Relaxed point defects in Ca2ZnN2 (I4/mmm)

Each is one defect in a periodic cell, named by the atoms that it adds and removes. Nearby atoms may have rearranged, and its site needn't be the most stable one. Unless it was free, the lattice is the bulk crystal's, which may come from another functional.

N in place of one Ca atom (Ca23N25Zn12, charge -1), loosely relaxed in r2SCAN:
60
Lattice="7.1425 -7.1425 0 8.9281 1.7856 -6.2517 8.9281 1.7856 6.2517" pbc="T T T"
N 8.901 1.763 -4.699
N 12.49 -1.799 -4.446
Ca 14.349 -3.679 -4.157
Ca 17.745 -3.684 -4.225
Ca 10.732 -3.545 -4.166
Ca 7.188 0.051 -4.155
Ca 10.599 0.067 -4.155
Ca 16.071 1.78 -2.077
Ca 8.902 -5.377 -2.03
Ca 12.552 -5.392 -1.99
Ca 12.475 -1.803 -2.04
Ca 8.896 -1.732 -1.997
Ca 15.944 -1.744 -2.035
Ca 12.545 1.664 -2.037
N 17.083 -4.351 -1.832
N 7.099 -3.626 -1.787
N 10.68 -3.597 -1.811
N 21.365 -3.603 -1.803
N 17.971 -3.47 -1.801
N 14.187 -3.438 -1.823
N 6.983 -0.158 -1.823
N 10.838 -0.084 -1.824
N 17.822 -0.074 -1.805
N 3.504 -0.035 -1.793
N 14.301 0.019 -1.839
Zn 7.1 -3.61 0.035
Zn 10.671 -3.616 0.007
Zn 14.277 -3.578 -0.025
Zn 21.362 -3.575 0.036
Zn 17.845 -0.07 0.032
Zn 3.518 -0.033 0.03
Zn 7.119 -0.036 -0.029
Zn 10.704 0.001 -0.025
Zn 14.291 0.007 -0.004
Zn 21.397 -0.032 -0.011
Zn 18.128 -3.307 0.129
N 10.675 -3.608 1.828
N 14.259 -3.588 1.803
N 7.11 -0.034 1.801
N 10.702 -0.027 1.803
N 14.266 -0.02 1.814
N 7.133 -3.607 1.867
N 17.825 -3.598 1.873
N 21.412 -3.589 1.872
N 3.538 -0.016 1.861
N 17.833 -0.015 1.866
Ca 8.919 1.775 1.881
Ca 12.458 -5.384 2.033
Ca 5.325 -1.818 2.001
Ca 8.895 -1.817 2.031
Ca 12.482 -1.801 1.989
Ca 16.046 -1.781 2.076
Ca 12.504 1.766 2.073
Ca 14.276 -3.615 4.181
Ca 10.761 -3.532 4.2
Ca 10.665 -0.01 4.181
Ca 14.233 -0.049 4.221
N 8.884 1.743 4.215
N 12.462 -1.816 4.404
Zn 8.891 1.747 6.028

N in place of one Ca atom (Ca23N25Zn12, charge -3), loosely relaxed in r2SCAN:
60
Lattice="7.1425 -7.1425 0 8.9281 1.7856 -6.2517 8.9281 1.7856 6.2517" pbc="T T T"
Zn 12.497 -1.788 -6.239
N 16.245 -5.217 -4.907
N 12.499 -1.788 -4.419
Ca 14.35 -3.622 -4.104
Ca 17.862 -3.573 -4.065
Ca 7.19 0.046 -4.114
Ca 10.67 0.057 -4.099
N 8.923 1.781 -3.642
Ca 16.039 1.755 -2.105
Ca 8.887 -5.396 -2.023
Ca 12.562 -5.37 -1.986
Ca 5.315 -1.831 -2.017
Ca 12.498 -1.787 -2.014
Ca 16.089 -1.844 -1.968
Ca 8.909 -1.717 -1.98
Ca 19.689 -1.745 -1.99
Ca 12.435 1.805 -1.962
N 7.126 -3.611 -1.779
N 10.667 -3.612 -1.816
N 21.434 -3.573 -1.818
N 14.138 -3.433 -1.77
N 18.029 -3.391 -1.756
N 6.955 -0.178 -1.798
N 10.847 -0.138 -1.759
N 3.525 -0.012 -1.779
N 14.305 0.024 -1.824
N 17.855 0.008 -1.813
Zn 17.521 3.284 -0.317
Zn 10.681 -3.608 0.005
Zn 14.273 -3.556 0.014
Zn 21.596 -3.587 0.03
Zn 17.875 -3.537 0.025
Zn 7.097 -0.039 -0.016
Zn 10.733 -0.015 0.025
Zn 14.328 0.042 0.002
Zn 17.837 0.153 0.034
Zn 7.134 -3.641 0.052
Zn 3.513 -0.008 0.052
N 10.717 -3.572 1.833
N 14.281 -3.553 1.837
N 7.12 -0.026 1.801
N 10.736 -0.012 1.849
N 14.291 0.004 1.828
N 7.154 -3.584 1.891
N 17.863 -3.567 1.85
N 21.446 -3.568 1.883
N 3.566 0.007 1.89
N 17.863 0.015 1.885
Ca 8.925 1.777 1.904
Ca 12.499 -1.785 2.026
Ca 12.496 -5.361 2.065
Ca 5.341 -1.804 2.059
Ca 8.919 -1.795 2.069
Ca 16.095 -1.772 2.078
Ca 19.636 -1.791 2.063
Ca 12.515 1.812 2.078
N 16.068 -5.353 4.154
Ca 14.308 -3.614 4.205
Ca 10.664 0.031 4.216
N 12.496 -1.783 4.433

N in place of one Ca atom (Ca23N25Zn12, charge -5), loosely relaxed in r2SCAN:
60
Lattice="7.1425 -7.1425 0 8.9281 1.7856 -6.2517 8.9281 1.7856 6.2517" pbc="T T T"
N 8.932 1.78 -4.563
N 12.5 -1.787 -4.484
Ca 14.346 -3.634 -4.144
Ca 17.786 -3.641 -4.129
Ca 7.212 0.066 -4.127
Ca 10.651 0.061 -4.139
Ca 12.576 -5.363 -2.039
Ca 16.076 -1.866 -2.036
Ca 12.502 -1.789 -2.018
Ca 8.924 -1.707 -2.037
Ca 12.421 1.792 -2.036
N 10.662 -3.624 -1.864
N 14.135 -3.426 -1.886
N 18.045 -3.381 -1.867
N 6.953 -0.186 -1.864
N 10.867 -0.155 -1.881
N 14.335 0.05 -1.866
N 7.133 -3.605 -1.838
N 21.466 -3.564 -1.841
N 3.53 -0.005 -1.838
N 17.862 0.035 -1.839
N 8.932 1.786 -0.226
Zn 14.616 -3.907 -0.104
Zn 17.53 -3.898 -0.102
Zn 7.472 0.335 -0.102
Zn 10.38 0.333 -0.102
Zn 7.146 -3.598 -0.012
Zn 10.671 -3.612 -0.044
Zn 21.462 -3.576 -0.015
Zn 3.534 0.008 -0.012
Zn 14.322 0.043 -0.046
Zn 17.852 0.026 -0.012
N 7.153 -3.573 1.817
N 10.708 -3.573 1.773
N 21.432 -3.585 1.813
N 14.246 -3.533 1.816
N 17.891 -3.529 1.815
N 3.569 0.013 1.817
N 7.1 -0.035 1.817
N 10.746 -0.034 1.822
N 14.285 0.006 1.771
N 17.845 -0.003 1.817
Ca 12.494 -1.781 1.896
Ca 12.54 -5.355 1.995
Ca 16.07 -5.356 2.009
Ca 5.384 -1.754 1.999
Ca 16.066 -1.825 1.998
Ca 19.613 -1.815 2.002
Ca 8.926 -1.742 1.996
Ca 12.457 1.788 1.997
Ca 14.288 -3.573 4.145
Ca 10.706 0.006 4.149
Ca 10.733 -3.555 4.185
Ca 17.837 -3.586 4.154
Ca 7.159 0.015 4.155
Ca 14.268 -0.015 4.184
N 16.063 -5.351 4.359
N 12.496 -1.781 4.379
Zn 16.068 -5.356 6.157
Zn 12.498 -1.783 6.208

N in place of one Ca atom (Ca23N25Zn12, charge -2, atomic moments summing to 0.6 μB), loosely relaxed in r2SCAN:
60
Lattice="7.1425 -7.1425 0 8.9281 1.7856 -6.2517 8.9281 1.7856 6.2517" pbc="T T T"
Zn 12.5 -1.783 -6.244
N 16.24 -5.209 -4.831
N 12.502 -1.787 -4.422
Ca 14.282 -3.565 -4.108
Ca 17.897 -3.54 -4.074
Ca 7.15 0.004 -4.111
Ca 10.72 -0.001 -4.103
N 8.907 1.77 -3.615
Ca 16.031 1.745 -2.094
Ca 8.897 -5.392 -2.015
Ca 12.564 -5.368 -1.989
Ca 5.311 -1.835 -2.015
Ca 12.499 -1.788 -2.001
Ca 16.088 -1.844 -1.971
Ca 8.911 -1.714 -1.983
Ca 19.698 -1.739 -1.98
Ca 12.437 1.805 -1.96
N 7.125 -3.615 -1.784
N 10.671 -3.605 -1.808
N 21.451 -3.565 -1.818
N 14.151 -3.437 -1.788
N 18.035 -3.384 -1.764
N 6.951 -0.183 -1.792
N 10.846 -0.13 -1.784
N 3.525 -0.018 -1.779
N 14.299 0.021 -1.828
N 17.862 0.026 -1.809
Zn 17.496 3.25 -0.284
Zn 7.133 -3.618 0.042
Zn 10.69 -3.598 0.013
Zn 14.284 -3.559 0.001
Zn 21.569 -3.599 0.023
Zn 17.879 -3.534 0.021
Zn 3.523 -0.011 0.046
Zn 7.104 -0.04 -0.012
Zn 10.726 -0.005 0.006
Zn 14.323 0.035 -0.002
Zn 17.826 0.136 0.029
N 10.724 -3.566 1.842
N 14.285 -3.563 1.83
N 17.864 -3.562 1.849
N 7.124 -0.025 1.809
N 10.727 -0.008 1.834
N 14.285 -0.001 1.825
N 7.149 -3.612 1.875
N 21.466 -3.565 1.869
N 3.541 -0.004 1.88
N 17.871 0.035 1.873
Ca 8.928 1.782 1.921
Ca 12.502 -1.785 2.013
Ca 12.494 -5.363 2.056
Ca 5.343 -1.804 2.054
Ca 8.919 -1.791 2.061
Ca 16.09 -1.775 2.071
Ca 19.643 -1.791 2.065
Ca 12.507 1.811 2.073
N 16.077 -5.343 4.216
Ca 14.301 -3.594 4.195
Ca 10.686 0.022 4.2
N 12.496 -1.78 4.429

N in place of one Ca atom (Ca23N25Zn12, charge -4, atomic moments summing to 0.7 μB), loosely relaxed in r2SCAN:
60
Lattice="7.1425 -7.1425 0 8.9281 1.7856 -6.2517 8.9281 1.7856 6.2517" pbc="T T T"
N 8.931 1.78 -4.586
N 12.497 -1.785 -4.486
Ca 14.343 -3.63 -4.156
Ca 17.783 -3.642 -4.148
Ca 7.214 0.068 -4.147
Ca 10.653 0.059 -4.147
Ca 5.344 -1.796 -2.064
Ca 19.656 -1.775 -2.063
Ca 12.561 -5.359 -2.048
Ca 12.502 -1.79 -2.029
Ca 16.068 -1.847 -2.045
Ca 8.929 -1.724 -2.047
Ca 12.438 1.788 -2.046
N 10.664 -3.616 -1.865
N 14.157 -3.445 -1.882
N 18.016 -3.404 -1.87
N 6.978 -0.162 -1.868
N 10.846 -0.13 -1.871
N 14.328 0.051 -1.867
N 7.136 -3.598 -1.838
N 21.46 -3.566 -1.842
N 3.534 0.001 -1.838
N 17.858 0.032 -1.84
N 8.936 1.777 -0.184
Zn 14.568 -3.858 -0.091
Zn 17.584 -3.833 -0.088
Zn 7.414 0.264 -0.086
Zn 10.438 0.28 -0.079
Zn 7.148 -3.592 -0.013
Zn 10.674 -3.611 -0.044
Zn 21.457 -3.578 -0.017
Zn 3.539 0.012 -0.013
Zn 14.318 0.042 -0.046
Zn 17.85 0.021 -0.014
N 7.152 -3.57 1.814
N 10.711 -3.574 1.776
N 14.268 -3.556 1.811
N 21.429 -3.584 1.81
N 17.873 -3.548 1.811
N 3.57 0.012 1.814
N 7.122 -0.02 1.813
N 10.727 -0.014 1.824
N 14.283 0.003 1.774
N 17.846 -0.005 1.812
Ca 12.493 -1.781 1.903
Ca 12.523 -5.352 2.001
Ca 16.07 -5.356 2.037
Ca 5.378 -1.758 1.998
Ca 8.931 -1.763 2.005
Ca 16.062 -1.807 2.005
Ca 19.616 -1.811 2
Ca 12.474 1.786 2.006
Ca 14.286 -3.571 4.153
Ca 17.841 -3.582 4.159
Ca 7.155 0.011 4.162
Ca 10.712 0.001 4.157
N 16.063 -5.349 4.338
N 12.497 -1.782 4.375
Zn 8.929 1.784 6.137
Zn 12.497 -1.784 6.205

N in place of one Zn atom (Ca24N25Zn11, charge +1), loosely relaxed in r2SCAN:
60
Lattice="7.1425 -7.1425 0 8.9281 1.7856 -6.2517 8.9281 1.7856 6.2517" pbc="T T T"
N 16.09 -5.337 -5.08
N 12.496 -1.795 -4.429
Ca 14.242 -3.542 -4.263
Ca 10.744 -0.047 -4.261
Ca 12.499 -5.369 -2.045
Ca 8.944 -5.345 -1.954
Ca 5.371 -1.778 -2.046
Ca 8.914 -1.784 -2.048
Ca 12.492 -1.79 -2.033
Ca 16.069 -1.8 -2.038
Ca 19.622 -1.807 -2.034
Ca 8.904 1.764 -2.014
Ca 12.484 1.78 -2.035
Ca 16.068 1.777 -1.904
N 7.127 -3.605 -1.825
N 10.703 -3.579 -1.819
N 14.298 -3.599 -1.838
N 17.818 -3.607 -1.84
N 21.44 -3.56 -1.83
N 3.539 -0.014 -1.827
N 7.149 0.014 -1.836
N 10.68 0.016 -1.836
N 14.284 -0.001 -1.822
N 17.865 0.011 -1.83
Zn 7.135 -3.591 0.002
Zn 10.713 -3.558 0.003
Zn 14.294 -3.598 0.001
Zn 17.821 -3.605 0
Zn 21.415 -3.56 -0.004
Zn 3.561 -0.015 0.001
Zn 7.139 0.013 0.002
Zn 10.686 0.009 0.002
Zn 14.276 -0.018 -0.001
Zn 17.86 -0.013 -0.003
Zn 21.422 -0.007 -0.002
N 17.438 3.146 -0.001
N 7.128 -3.607 1.829
N 10.702 -3.576 1.825
N 14.301 -3.604 1.84
N 17.817 -3.606 1.841
N 21.44 -3.562 1.824
N 3.537 -0.018 1.829
N 7.147 0.012 1.84
N 10.685 0.011 1.84
N 14.283 -0.001 1.819
N 17.867 0.014 1.823
Ca 16.062 1.78 1.908
Ca 12.496 -5.364 2.04
Ca 8.944 -5.338 1.955
Ca 5.365 -1.777 2.044
Ca 8.909 -1.782 2.043
Ca 12.496 -1.791 2.03
Ca 16.065 -1.794 2.04
Ca 19.619 -1.802 2.038
Ca 8.906 1.761 2.025
Ca 12.483 1.786 2.037
Ca 14.247 -3.546 4.266
Ca 10.744 -0.045 4.264
N 12.494 -1.792 4.425
N 16.086 -5.336 5.07

N in place of one Zn atom (Ca24N25Zn11, charge +3), loosely relaxed in r2SCAN:
60
Lattice="7.1425 -7.1425 0 8.9281 1.7856 -6.2517 8.9281 1.7856 6.2517" pbc="T T T"
N 8.926 1.785 -6.25
N 8.923 1.775 -5.069
N 12.487 -1.801 -4.427
Ca 14.169 -3.485 -4.207
Ca 10.797 -0.11 -4.205
Ca 12.501 -5.368 -2.021
Ca 9.025 -5.254 -2.039
Ca 5.334 -1.808 -2.015
Ca 8.916 -1.788 -2.03
Ca 12.477 -1.802 -2.004
Ca 16.058 -1.809 -2.017
Ca 19.634 -1.799 -2.014
Ca 15.938 1.649 -2.038
Ca 12.475 1.769 -2.024
Ca 8.909 1.77 -1.896
N 7.126 -3.657 -1.82
N 10.715 -3.565 -1.826
N 14.296 -3.611 -1.834
N 17.835 -3.59 -1.834
N 21.501 -3.584 -1.821
N 3.476 -0.003 -1.825
N 7.13 -0.011 -1.831
N 10.666 0.018 -1.831
N 14.243 -0.037 -1.828
N 17.846 0.076 -1.827
Zn 7.137 -3.605 0.003
Zn 10.716 -3.557 0.002
Zn 14.268 -3.601 -0.002
Zn 17.855 -3.582 -0.002
Zn 21.476 -3.603 0.002
Zn 3.516 0.016 -0.002
Zn 7.125 -0.036 0.002
Zn 10.68 -0.016 0.002
Zn 14.24 -0.037 0
Zn 17.849 0.028 -0.005
Zn 21.403 -0.027 0
N 7.125 -3.663 1.827
N 10.725 -3.564 1.83
N 14.297 -3.616 1.831
N 17.843 -3.592 1.831
N 21.501 -3.591 1.826
N 3.473 -0.01 1.821
N 7.139 -0.015 1.834
N 10.668 0.011 1.834
N 14.252 -0.036 1.827
N 17.847 0.066 1.818
Ca 8.913 1.775 1.897
Ca 12.498 -5.373 2.025
Ca 9.03 -5.245 2.038
Ca 5.333 -1.798 2.015
Ca 8.914 -1.792 2.024
Ca 12.486 -1.796 2.004
Ca 16.054 -1.811 2.022
Ca 19.637 -1.791 2.017
Ca 15.946 1.656 2.04
Ca 12.47 1.769 2.021
Ca 14.175 -3.483 4.204
Ca 10.804 -0.108 4.207
N 12.48 -1.8 4.426
N 16.07 -5.349 5.072

Ca in place of one N atom (Ca25N23Zn12, charge +1), loosely relaxed in r2SCAN:
60
Lattice="7.1425 -7.1425 0 8.9281 1.7856 -6.2517 8.9281 1.7856 6.2517" pbc="T T T"
Zn 8.949 1.768 -6.07
N 12.535 -1.821 -4.533
Ca 10.877 -0.163 -4.392
Ca 14.202 -3.488 -4.266
Ca 9.091 1.585 -2.652
Ca 12.438 -1.719 -2.164
Ca 12.534 -5.327 -2.102
Ca 8.945 -1.817 -2.117
Ca 16.038 -1.806 -2.105
Ca 12.527 1.771 -2.116
Ca 8.994 -5.326 -2.029
N 10.695 0.016 -1.981
Ca 16.042 1.725 -2.023
N 17.724 -3.693 -1.888
N 7.143 -3.582 -1.902
N 10.694 -3.57 -1.923
N 14.347 -3.63 -1.853
N 21.438 -3.571 -1.911
N 3.607 -0.02 -1.894
N 14.285 0.021 -1.925
N 17.876 -0.038 -1.901
N 7.245 0.092 -1.905
Ca 15.496 -4.677 -0.253
Zn 7.148 -3.601 -0.075
Zn 18.049 -3.556 -0.088
Zn 21.457 -3.574 -0.082
Zn 10.943 -3.407 -0.071
Zn 13.6 -2.917 -0.068
Zn 14.124 -0.221 -0.075
Zn 7.159 -0.124 -0.086
Zn 3.58 -0.008 -0.073
Zn 10.74 -0.026 -0.115
Zn 17.86 -0.009 -0.079
N 14.45 -3.723 1.569
N 17.881 -3.593 1.731
N 21.507 -3.588 1.746
N 7.166 -0.022 1.739
N 10.693 0.023 1.743
N 17.876 0.052 1.746
N 7.159 -3.647 1.753
N 10.736 -3.555 1.798
N 3.519 -0.019 1.751
N 14.273 -0.025 1.791
Ca 12.561 -5.327 1.943
Ca 9.099 -5.209 1.899
Ca 15.923 1.617 1.896
Ca 5.399 -1.778 1.971
Ca 8.95 -1.791 1.965
Ca 16.046 -1.846 1.955
Ca 19.642 -1.829 1.981
Ca 12.42 -1.695 2.015
Ca 12.506 1.764 1.976
Ca 9.024 1.674 2.273
Ca 14.305 -3.582 4.132
Ca 10.762 -3.563 4.159
Ca 10.729 -0.011 4.23
Ca 14.285 -0.036 4.162
N 12.506 -1.793 4.363
N 8.939 1.77 4.577
Zn 12.55 -1.834 6.16

Ca in place of one N atom (Ca25N23Zn12, charge +3), loosely relaxed in r2SCAN:
60
Lattice="7.1425 -7.1425 0 8.9281 1.7856 -6.2517 8.9281 1.7856 6.2517" pbc="T T T"
Zn 16.059 -5.346 -6.2
Ca 14.108 -3.144 -4.457
N 12.404 -1.668 -4.48
Ca 10.745 -0.003 -4.217
Ca 14.943 -5.358 -3.306
Ca 8.912 -1.769 -2.075
Ca 12.48 -1.773 -2.072
Ca 16.09 -1.793 -2.082
Ca 12.554 1.804 -2.051
Ca 8.909 -5.36 -2.024
Ca 12.355 -5.372 -1.996
Ca 19.671 -1.775 -2.048
Ca 16.083 1.77 -2.046
N 14.358 -3.626 -1.945
N 7.137 -3.547 -1.884
N 14.276 -0.039 -1.891
N 17.859 -0.015 -1.866
N 7.213 0.069 -1.93
N 17.872 -3.6 -1.813
N 21.444 -3.575 -1.812
N 10.725 -3.546 -1.841
N 3.571 -0.011 -1.845
N 10.72 0.036 -1.809
Ca 9.279 1.801 -1.126
Zn 14.247 -3.557 -0.1
Zn 7.174 -3.549 -0.063
Zn 14.18 -0.126 -0.083
Zn 7.107 -0.015 -0.089
Zn 21.556 -3.572 0.011
Zn 10.714 -3.536 -0.018
Zn 18.041 -3.401 0.005
Zn 10.846 -0.177 0.014
Zn 3.519 -0.004 -0.018
Zn 17.896 -0.015 -0.049
N 14.303 -3.618 1.719
N 14.191 -0.13 1.749
N 7.135 0.002 1.733
N 7.135 -3.581 1.766
N 10.709 -3.579 1.805
N 17.948 -3.557 1.806
N 21.75 -3.563 1.846
N 3.505 0.026 1.809
N 10.715 -0.007 1.808
N 17.857 0.018 1.783
Ca 15.873 1.356 1.801
Ca 12.504 -5.351 1.997
Ca 9.017 -5.261 2.016
Ca 16.064 -1.888 1.99
Ca 8.928 -1.777 1.994
Ca 12.483 -1.847 2.028
Ca 5.35 -1.681 1.985
Ca 19.624 -1.743 2.049
Ca 12.458 1.741 2.015
Ca 8.91 1.759 2.11
Ca 14.288 -3.581 4.201
Ca 10.683 0.009 4.21
Ca 14.243 -0.048 4.198
N 16.061 -5.352 4.446
N 12.494 -1.785 4.396
Zn 12.389 -1.69 6.192

Ca in place of one N atom (Ca25N23Zn12, charge +2, atomic moments summing to 0.5 μB), loosely relaxed in r2SCAN:
60
Lattice="7.1425 -7.1425 0 8.9281 1.7856 -6.2517 8.9281 1.7856 6.2517" pbc="T T T"
Zn 8.948 1.767 -6.077
N 12.536 -1.82 -4.534
Ca 10.884 -0.166 -4.404
Ca 14.2 -3.484 -4.267
Ca 9.134 1.564 -2.699
Ca 12.445 -1.726 -2.155
Ca 12.523 -5.341 -2.104
Ca 8.941 -1.812 -2.114
Ca 16.052 -1.799 -2.105
Ca 12.518 1.774 -2.111
Ca 8.98 -5.338 -2.032
N 10.705 0.005 -1.978
Ca 16.052 1.74 -2.03
N 17.698 -3.712 -1.877
N 7.142 -3.577 -1.905
N 10.71 -3.566 -1.899
N 21.429 -3.569 -1.908
N 3.611 -0.021 -1.893
N 14.279 0.009 -1.903
N 17.875 -0.036 -1.898
N 7.281 0.14 -1.891
N 14.294 -3.578 -1.836
Ca 15.508 -4.724 -0.311
Zn 7.148 -3.602 -0.077
Zn 18.029 -3.554 -0.079
Zn 21.459 -3.575 -0.08
Zn 10.867 -3.469 -0.066
Zn 13.67 -2.987 -0.063
Zn 7.15 -0.13 -0.082
Zn 14.182 -0.145 -0.07
Zn 3.582 -0.009 -0.072
Zn 10.7 0.011 -0.12
Zn 17.86 -0.003 -0.075
N 14.44 -3.716 1.56
N 17.876 -3.586 1.74
N 21.511 -3.592 1.748
N 7.163 -0.021 1.742
N 10.689 0.026 1.728
N 17.879 0.06 1.75
N 7.165 -3.651 1.751
N 10.752 -3.552 1.783
N 3.519 -0.019 1.754
N 14.263 -0.036 1.778
Ca 12.557 -5.347 1.947
Ca 9.093 -5.216 1.916
Ca 15.927 1.619 1.912
Ca 5.403 -1.782 1.975
Ca 8.941 -1.785 1.967
Ca 16.063 -1.833 1.951
Ca 19.643 -1.828 1.983
Ca 12.413 -1.693 2.009
Ca 12.498 1.777 1.973
Ca 9.017 1.688 2.27
Ca 14.305 -3.589 4.143
Ca 10.76 -3.557 4.166
Ca 10.726 -0.011 4.23
Ca 14.283 -0.039 4.165
N 12.513 -1.795 4.353
N 8.943 1.771 4.569
Zn 12.552 -1.835 6.155

Zn in place of one N atom (Ca24N23Zn13, charge +1), loosely relaxed in r2SCAN:
60
Lattice="7.1425 -7.1425 0 8.9281 1.7856 -6.2517 8.9281 1.7856 6.2517" pbc="T T T"
Zn 12.485 -1.784 -6.243
N 12.487 -1.785 -4.408
Zn 16.052 -5.355 -4.338
Ca 14.13 -3.43 -4.172
Ca 10.837 -0.134 -4.176
Ca 8.929 -5.347 -2.066
Ca 16.049 1.77 -2.07
Ca 12.514 -5.367 -2.022
Ca 5.313 -1.816 -1.997
Ca 8.906 -1.762 -2.024
Ca 12.486 -1.784 -1.97
Ca 16.072 -1.811 -2.023
Ca 19.661 -1.755 -1.996
Ca 12.464 1.796 -2.025
N 7.128 -3.571 -1.834
N 10.708 -3.562 -1.83
N 14.261 -3.555 -1.791
N 21.419 -3.572 -1.832
N 17.868 -3.548 -1.802
N 3.556 0.003 -1.838
N 7.108 -0.022 -1.804
N 10.716 -0.013 -1.795
N 14.267 -0.006 -1.834
N 17.846 0.007 -1.838
Ca 16.059 -5.356 -1.609
Zn 7.136 -3.629 -0.01
Zn 10.715 -3.551 -0.007
Zn 21.474 -3.585 -0.007
Zn 14.209 -3.501 0.021
Zn 17.923 -3.492 0.007
Zn 7.05 -0.076 0.006
Zn 10.768 -0.067 0.015
Zn 3.502 0.009 -0.011
Zn 14.258 -0.02 -0.012
Zn 17.844 0.062 -0.012
N 7.129 -3.66 1.82
N 14.26 -3.557 1.827
N 21.502 -3.572 1.824
N 10.732 -3.542 1.826
N 17.889 -3.531 1.817
N 3.478 -0.003 1.82
N 7.09 -0.044 1.816
N 10.719 -0.016 1.822
N 14.245 -0.032 1.822
N 17.85 0.08 1.821
Ca 16.058 -5.354 1.888
Ca 12.511 -5.352 2.033
Ca 5.351 -1.776 2.044
Ca 8.92 -1.761 2.029
Ca 12.488 -1.785 2.05
Ca 16.056 -1.809 2.031
Ca 19.621 -1.791 2.047
Ca 12.464 1.782 2.03
Ca 9.076 -5.197 2.07
Ca 15.897 1.623 2.067
N 16.062 -5.352 4.123
Ca 14.278 -3.576 4.186
Ca 10.701 0.004 4.178
N 12.487 -1.785 4.449
Zn 8.919 1.755 5.902

Zn in place of one N atom (Ca24N23Zn13, charge -1, atomic moments summing to 0.8 μB), loosely relaxed in r2SCAN:
60
Lattice="7.1425 -7.1425 0 8.9281 1.7856 -6.2517 8.9281 1.7856 6.2517" pbc="T T T"
Zn 12.486 -1.788 -6.238
Zn 8.92 1.77 -4.465
N 12.491 -1.791 -4.397
Ca 14.151 -3.449 -4.209
Ca 10.835 -0.132 -4.193
Ca 8.898 -5.373 -2.047
Ca 12.496 -5.377 -2.019
Ca 5.314 -1.813 -1.987
Ca 8.895 -1.779 -2.017
Ca 12.492 -1.788 -1.987
Ca 16.08 -1.794 -2.024
Ca 19.654 -1.757 -1.992
Ca 12.482 1.805 -2.02
Ca 16.081 1.811 -2.041
N 7.125 -3.554 -1.832
N 10.709 -3.559 -1.82
N 14.26 -3.557 -1.807
N 17.856 -3.556 -1.812
N 21.399 -3.565 -1.827
N 3.571 -0.003 -1.832
N 7.113 -0.012 -1.81
N 10.715 -0.013 -1.798
N 14.265 -0.006 -1.816
N 17.849 -0.011 -1.825
Ca 8.917 1.783 -1.672
Zn 7.128 -3.7 0.01
Zn 10.714 -3.553 0
Zn 21.535 -3.567 0.015
Zn 14.208 -3.505 0.005
Zn 17.916 -3.503 -0.001
Zn 7.058 -0.067 0.001
Zn 10.766 -0.067 0.012
Zn 3.446 0 0.012
Zn 14.266 -0.015 0.004
Zn 17.848 0.106 0.017
N 10.736 -3.542 1.834
N 14.249 -3.549 1.809
N 17.881 -3.544 1.808
N 7.103 -0.034 1.81
N 10.73 -0.03 1.817
N 14.244 -0.037 1.838
N 7.132 -3.585 1.859
N 21.428 -3.574 1.863
N 3.548 -0.004 1.86
N 17.847 0.011 1.865
Ca 8.918 1.784 1.854
Ca 12.513 -5.363 2.047
Ca 9.067 -5.211 2.047
Ca 16.064 -1.813 2.044
Ca 12.466 1.79 2.048
Ca 5.365 -1.77 2.055
Ca 8.908 -1.766 2.052
Ca 12.484 -1.784 2.065
Ca 19.615 -1.803 2.053
Ca 15.908 1.632 2.051
N 16.055 -5.354 4.023
Ca 14.295 -3.594 4.199
Ca 10.665 0.035 4.21
N 12.483 -1.783 4.449
Zn 16.048 -5.304 5.846

Zn in place of one N atom (Ca24N23Zn13, charge +2, atomic moments summing to 0.6 μB), loosely relaxed in r2SCAN:
60
Lattice="7.1425 -7.1425 0 8.9281 1.7856 -6.2517 8.9281 1.7856 6.2517" pbc="T T T"
N 12.478 -1.776 -4.416
Zn 16.042 -5.34 -4.265
Ca 14.1 -3.401 -4.176
Ca 10.849 -0.146 -4.177
Ca 8.95 -5.333 -2.07
Ca 16.033 1.751 -2.066
Ca 12.513 -5.366 -2.033
Ca 5.318 -1.819 -2.001
Ca 8.903 -1.763 -2.033
Ca 12.486 -1.787 -1.972
Ca 16.069 -1.812 -2.031
Ca 19.665 -1.755 -1.995
Ca 12.465 1.797 -2.03
N 7.131 -3.581 -1.839
N 10.712 -3.557 -1.832
N 14.276 -3.574 -1.814
N 17.854 -3.563 -1.823
N 21.426 -3.571 -1.84
N 3.56 0 -1.836
N 7.124 -0.004 -1.82
N 10.701 0.001 -1.806
N 14.258 -0.012 -1.841
N 17.847 0.003 -1.84
Ca 8.923 1.783 -1.568
Zn 7.137 -3.638 -0.019
Zn 21.478 -3.579 -0.018
Zn 10.724 -3.546 -0.012
Zn 14.224 -3.526 0.005
Zn 17.916 -3.508 -0.006
Zn 7.068 -0.058 -0.003
Zn 10.751 -0.053 0.011
Zn 3.504 0.008 -0.015
Zn 14.243 -0.028 -0.021
Zn 21.408 0.007 0
Zn 17.842 0.061 -0.019
N 7.13 -3.692 1.81
N 14.274 -3.573 1.812
N 21.532 -3.572 1.81
N 10.741 -3.53 1.822
N 17.886 -3.532 1.805
N 3.454 -0.004 1.813
N 7.092 -0.039 1.809
N 10.708 -0.008 1.819
N 14.23 -0.041 1.813
N 17.85 0.106 1.809
Ca 16.062 -5.357 1.965
Ca 12.512 -5.347 2.024
Ca 5.351 -1.777 2.037
Ca 8.921 -1.758 2.024
Ca 12.49 -1.788 2.04
Ca 16.05 -1.81 2.024
Ca 19.62 -1.791 2.044
Ca 12.46 1.78 2.028
Ca 9.107 -5.174 2.06
Ca 15.874 1.593 2.062
Ca 14.262 -3.56 4.183
Ca 10.713 -0.008 4.184
N 8.922 1.784 4.229
N 12.487 -1.783 4.442
Zn 8.914 1.781 5.995
